Relaxed crystal structures

Ba2SmOsO6 (Fm-3m), relaxed in r2SCAN:
{"group": "Fm-3m", "cell": {"a": 8.474}, "sites": [["Ba", "8c", 0.25, 0.25, 0.25], ["Sm", "4a", 0, 0, 0], ["Os", "4b", 0.5, 0.5, 0.5], ["O", "24e", 0.2685, 0, 0]]}

Ba2Sm2Mn4O11 (Ibam), relaxed in r2SCAN:
{"group": "Ibam", "cell": {"a": 15.256, "b": 8.173, "c": 7.587}, "sites": [["Ba", "8j", 0.2507, 0.2486, 0], ["Sm", "8j", 0.0028, 0.2719, 0], ["Mn", "8f", 0.1134, 0, 0.25], ["Mn", "8f", 0.375, 0, 0.25], ["O", "4b", 0.5, 0, 0.25], ["O", "8f", 0.2518, 0, 0.25], ["O", "16k", 0.1026, 0.2308, 0.2671], ["O", "8j", 0.0939, 0.022, 0], ["O", "8j", 0.1164, 0.4854, 0]]}

BaSm2CuO5 (P4/mbm), relaxed in r2SCAN:
{"group": "P4/mbm", "cell": {"a": 6.625, "c": 5.788}, "sites": [["Ba", "2a", 0, 0, 0], ["Sm", "4h", 0.1726, 0.6726, 0.5], ["Cu", "2d", 0, 0.5, 0], ["O", "2b", 0, 0, 0.5], ["O", "8k", 0.3608, 0.8608, 0.2443]]}

BaSm2Mn2Sb4 (I-42d), relaxed in r2SCAN:
{"group": "I-42d", "cell": {"a": 10.313, "c": 10.162}, "sites": [["Ba", "4a", 0, 0, 0], ["Sm", "8d", 0.5227, 0.25, 0.125], ["Mn", "8d", 0.1654, 0.25, 0.125], ["Sb", "16e", 0.0286, 0.8164, 0.3215]]}

Ba2Sm2Mn2Fe2O11 (P-42m), relaxed in r2SCAN:
{"group": "P-42m", "cell": {"a": 5.607, "c": 7.66}, "sites": [["Ba", "2f", 0.5, 0, 0.5], ["Sm", "2e", 0.5, 0, 0], ["Mn", "2g", 0, 0, 0.2397], ["Fe", "2h", 0.5, 0.5, 0.2542], ["O", "1a", 0, 0, 0], ["O", "1c", 0, 0, 0.5], ["O", "1b", 0.5, 0.5, 0.5], ["O", "4n", 0.2756, 0.2756, 0.1803], ["O", "4n", 0.2449, 0.2449, 0.7704]]}

Ba2Sm2Fe4O11 (P4/mmm), relaxed in r2SCAN:
{"group": "P4/mmm", "cell": {"a": 5.589, "c": 7.681}, "sites": [["Ba", "2e", 0, 0.5, 0.5], ["Sm", "2f", 0, 0.5, 0], ["Fe", "2g", 0, 0, 0.2391], ["Fe", "2h", 0.5, 0.5, 0.2558], ["O", "1a", 0, 0, 0], ["O", "1b", 0, 0, 0.5], ["O", "1d", 0.5, 0.5, 0.5], ["O", "8r", 0.2593, 0.2593, 0.2068]]}

Ba2Sm2Mn4O11 (P2), relaxed in r2SCAN:
{"group": "P2", "cell": {"a": 5.583, "b": 5.59, "c": 7.625, "beta": 90.07}, "sites": [["Ba", "1d", 0.5, 0, 0.5], ["Ba", "1b", 0, 0.4925, 0.5], ["Sm", "1c", 0.5, -0.0079, 0], ["Sm", "1a", 0, 0.4753, 0], ["Mn", "2e", 0, -0.0086, 0.2408], ["Mn", "2e", 0.5, 0.4973, 0.2444], ["O", "1a", 0, 0.024, 0], ["O", "1b", 0, 0.9875, 0.5], ["O", "1d", 0.5, 0.506, 0.5], ["O", "2e", 0.2553, 0.2643, 0.215], ["O", "2e", 0.747, 0.7258, 0.2015], ["O", "2e", 0.7292, 0.2492, 0.2134], ["O", "2e", 0.268, 0.7412, 0.2029]]}

Ba2Sm2MnFe3O11 (P1), relaxed in r2SCAN:
{"group": "P1", "cell": {"a": 7.705, "b": 7.873, "c": 7.92, "alpha": 90, "beta": 89.75, "gamma": 89.9}, "sites": [["Ba", "1a", 0, 0, 0], ["Ba", "1a", 0.0011, 0.4859, 0.999], ["Ba", "1a", 0.9927, 0.4971, 0.5011], ["Ba", "1a", 0.9948, 0.9871, 0.5021], ["Sm", "1a", 0.4911, 0.5062, 0.4881], ["Sm", "1a", 0.4926, 0.9839, 0.485], ["Sm", "1a", 0.4935, 0.0026, 0.9856], ["Sm", "1a", 0.4946, 0.4789, 0.9862], ["Mn", "1a", 0.2583, 0.2423, 0.7412], ["Mn", "1a", 0.7361, 0.2421, 0.7489], ["Fe", "1a", 0.2423, 0.2431, 0.2531], ["Fe", "1a", 0.242, 0.7424, 0.752], ["Fe", "1a", 0.256, 0.7425, 0.2425], ["Fe", "1a", 0.7326, 0.7422, 0.2363], ["Fe", "1a", 0.7532, 0.2425, 0.2538], ["Fe", "1a", 0.7537, 0.7426, 0.7559], ["O", "1a", 0.2647, 0.7313, 0.5062], ["O", "1a", 0.2856, 0.234, 0.0118], ["O", "1a", 0.2865, 0.9983, 0.2555], ["O", "1a", 0.2906, 0.487, 0.2354], ["O", "1a", 0.2999, 0.7529, 0.9941], ["O", "1a", 0.3039, 0.5054, 0.7536], ["O", "1a", 0.3047, 0.9785, 0.7359], ["O", "1a", 0.3144, 0.2516, 0.4849], ["O", "1a", 0.4979, 0.7435, 0.2884], ["O", "1a", 0.5037, 0.2403, 0.7781], ["O", "1a", 0.6866, 0.7314, 0.9894], ["O", "1a", 0.6978, 0.0056, 0.2342], ["O", "1a", 0.7011, 0.4803, 0.2575], ["O", "1a", 0.7059, 0.2278, 0.4996], ["O", "1a", 0.712, 0.7543, 0.5213], ["O", "1a", 0.7143, 0.4927, 0.7392], ["O", "1a", 0.7217, 0.9926, 0.7668], ["O", "1a", 0.728, 0.2558, 0.0035], ["O", "1a", 0.9886, 0.7428, 0.2412], ["O", "1a", 0.9965, 0.2427, 0.2617], ["O", "1a", 0.9972, 0.2434, 0.74], ["O", "1a", 0.9967, 0.7414, 0.7657]]}

Ba2Sm2MnFe2ScO11 (P21), relaxed in r2SCAN:
{"group": "P2_1", "cell": {"a": 7.771, "b": 7.931, "c": 8.016, "beta": 90.79}, "sites": [["Ba", "2a", 0.0047, 0, 0.0052], ["Ba", "2a", 0.011, 0.4966, 0.5036], ["Sm", "2a", 0.4913, 0.0156, 0.4944], ["Sm", "2a", 0.4921, 0.5119, 0.9991], ["Mn", "2a", 0.2617, 0.2491, 0.2496], ["Fe", "2a", 0.2411, 0.749, 0.2529], ["Fe", "2a", 0.2437, 0.25, 0.7529], ["Sc", "2a", 0.2597, 0.7559, 0.7516], ["O", "2a", 0.0005, 0.232, 0.7495], ["O", "2a", 0.012, 0.2653, 0.2494], ["O", "2a", 0.2556, 0.9958, 0.2864], ["O", "2a", 0.2635, 0.4936, 0.7853], ["O", "2a", 0.29, 0.729, 0.4918], ["O", "2a", 0.2934, 0.2265, 0.9895], ["O", "2a", 0.3024, 0.7806, 0.0175], ["O", "2a", 0.3033, 0.5049, 0.2287], ["O", "2a", 0.3092, 0.2821, 0.5203], ["O", "2a", 0.311, 0.0103, 0.7294], ["O", "2a", 0.4901, 0.2058, 0.2485]]}

Ba2Sm2Zn2MnFeO10 (P-4m2), relaxed in r2SCAN:
{"group": "P-4m2", "cell": {"a": 7.872, "c": 7.628}, "sites": [["Ba", "4i", 0.2501, 0.2501, 0.5], ["Sm", "4h", 0.2525, 0.2525, 0], ["Mn", "2e", 0, 0, 0.2319], ["Zn", "2f", 0.5, 0.5, 0.2466], ["Zn", "2g", 0, 0.5, 0.2443], ["Fe", "2g", 0, 0.5, 0.7517], ["O", "1d", 0, 0, 0.5], ["O", "1c", 0.5, 0.5, 0.5], ["O", "2g", 0, 0.5, 0.5066], ["O", "4j", 0.2451, 0, 0.1971], ["O", "4j", 0.2388, 0, 0.8064], ["O", "4k", 0.2493, 0.5, 0.1858], ["O", "4k", 0.2368, 0.5, 0.8114]]}

Ba2Sm2ZnNiMnFeO10 (P-4m2), relaxed in r2SCANh:
{"group": "P-4m2", "cell": {"a": 7.835, "c": 7.608}, "sites": [["Ba", "4i", 0.2442, 0.2442, 0.5], ["Sm", "4h", 0.251, 0.251, 0], ["Mn", "2e", 0, 0, 0.2288], ["Fe", "2f", 0.5, 0.5, 0.2503], ["Zn", "2g", 0, 0.5, 0.2512], ["Ni", "2g", 0, 0.5, 0.7581], ["O", "1d", 0, 0, 0.5], ["O", "1c", 0.5, 0.5, 0.5], ["O", "2g", 0, 0.5, 0.5039], ["O", "4j", 0.2425, 0, 0.1895], ["O", "4j", 0.241, 0, 0.8064], ["O", "4k", 0.2547, 0.5, 0.1879], ["O", "4k", 0.2551, 0.5, 0.8057]]}

Ba2Sm2ZnMn2FeO10 (P-4m2), relaxed in r2SCANh:
{"group": "P-4m2", "cell": {"a": 7.882, "c": 7.629}, "sites": [["Ba", "4i", 0.2567, 0.2567, 0.5], ["Sm", "4h", 0.2526, 0.2526, 0], ["Fe", "2e", 0, 0, 0.2505], ["Zn", "2f", 0.5, 0.5, 0.2444], ["Mn", "2g", 0, 0.5, 0.2341], ["Mn", "2g", 0, 0.5, 0.761], ["O", "1d", 0, 0, 0.5], ["O", "1c", 0.5, 0.5, 0.5], ["O", "2g", 0, 0.5, 0.5], ["O", "4j", 0.2355, 0, 0.1856], ["O", "4j", 0.2557, 0, 0.8024], ["O", "4k", 0.2368, 0.5, 0.1959], ["O", "4k", 0.2543, 0.5, 0.8171]]}

Ba2Sm2ZnMn2TiO11 (P1), relaxed in r2SCANh:
{"group": "P1", "cell": {"a": 7.71, "b": 7.861, "c": 7.896, "alpha": 89.82, "beta": 89.83, "gamma": 89.84}, "sites": [["Ba", "1a", 0, 0, 0], ["Ba", "1a", 0.0001, 0.9896, 0.5051], ["Ba", "1a", 0.0015, 0.4854, 0.9992], ["Ba", "1a", 0.9981, 0.4964, 0.5043], ["Sm", "1a", 0.4967, 0.0029, 0.0133], ["Sm", "1a", 0.4988, 0.482, 0.0143], ["Sm", "1a", 0.4997, 0.5013, 0.5153], ["Sm", "1a", 0.5011, 0.9843, 0.512], ["Zn", "1a", 0.2431, 0.2428, 0.7509], ["Zn", "1a", 0.7548, 0.2422, 0.7504], ["Mn", "1a", 0.2551, 0.742, 0.2494], ["Mn", "1a", 0.2607, 0.7428, 0.7568], ["Mn", "1a", 0.7406, 0.2425, 0.2561], ["Mn", "1a", 0.7411, 0.7426, 0.2525], ["Ti", "1a", 0.266, 0.2432, 0.2605], ["Ti", "1a", 0.7323, 0.7424, 0.7625], ["O", "1a", 0.0043, 0.2422, 0.2622], ["O", "1a", 0.2804, 0.4936, 0.2407], ["O", "1a", 0.2829, 0.7281, 0.4809], ["O", "1a", 0.2837, 0.9846, 0.7425], ["O", "1a", 0.2849, 0.2313, 0.0015], ["O", "1a", 0.2852, 0.9898, 0.2664], ["O", "1a", 0.289, 0.5001, 0.7681], ["O", "1a", 0.3066, 0.2534, 0.4999], ["O", "1a", 0.318, 0.7539, 0.0201], ["O", "1a", 0.4978, 0.7436, 0.7146], ["O", "1a", 0.501, 0.2425, 0.228], ["O", "1a", 0.6838, 0.5147, 0.2658], ["O", "1a", 0.6875, 0.9713, 0.2445], ["O", "1a", 0.6974, 0.9919, 0.7685], ["O", "1a", 0.6982, 0.2312, 0.4963], ["O", "1a", 0.6995, 0.4936, 0.7492], ["O", "1a", 0.7025, 0.7312, 0.0026], ["O", "1a", 0.7287, 0.7538, 0.4966], ["O", "1a", 0.7296, 0.2544, 0.0116], ["O", "1a", 0.9899, 0.7425, 0.7609], ["O", "1a", 0.9978, 0.7429, 0.2351], ["O", "1a", 0.9989, 0.2438, 0.7356]]}

Ba4Sm4Zn4Mn2Fe2O21 (P-4m2), relaxed in r2SCANh:
{"group": "P-4m2", "cell": {"a": 7.831, "c": 7.635}, "sites": [["Ba", "4i", 0.2517, 0.2517, 0.5], ["Sm", "4h", 0.2464, 0.2464, 0], ["Mn", "2e", 0, 0, 0.2387], ["Zn", "2f", 0.5, 0.5, 0.2434], ["Zn", "2g", 0, 0.5, 0.2486], ["Fe", "2g", 0, 0.5, 0.7471], ["O", "1a", 0, 0, 0], ["O", "1d", 0, 0, 0.5], ["O", "1c", 0.5, 0.5, 0.5], ["O", "2g", 0, 0.5, 0.5058], ["O", "4j", 0.2467, 0, 0.2186], ["O", "4j", 0.2405, 0, 0.7804], ["O", "4k", 0.2482, 0.5, 0.1788], ["O", "4k", 0.2344, 0.5, 0.8157]]}

Ba4Sm4Zn2Ni2Mn2Fe2O21 (P-4m2), relaxed in r2SCAN:
{"group": "P-4m2", "cell": {"a": 7.822, "c": 7.607}, "sites": [["Ba", "4i", 0.2473, 0.2473, 0.5], ["Sm", "4h", 0.2439, 0.2439, 0], ["Mn", "2e", 0, 0, 0.2375], ["Fe", "2f", 0.5, 0.5, 0.2455], ["Zn", "2g", 0, 0.5, 0.2539], ["Ni", "2g", 0, 0.5, 0.7562], ["O", "1a", 0, 0, 0], ["O", "1d", 0, 0, 0.5], ["O", "1c", 0.5, 0.5, 0.5], ["O", "2g", 0, 0.5, 0.5049], ["O", "4j", 0.2468, 0, 0.2139], ["O", "4j", 0.2428, 0, 0.7836], ["O", "4k", 0.2527, 0.5, 0.1811], ["O", "4k", 0.253, 0.5, 0.8081]]}
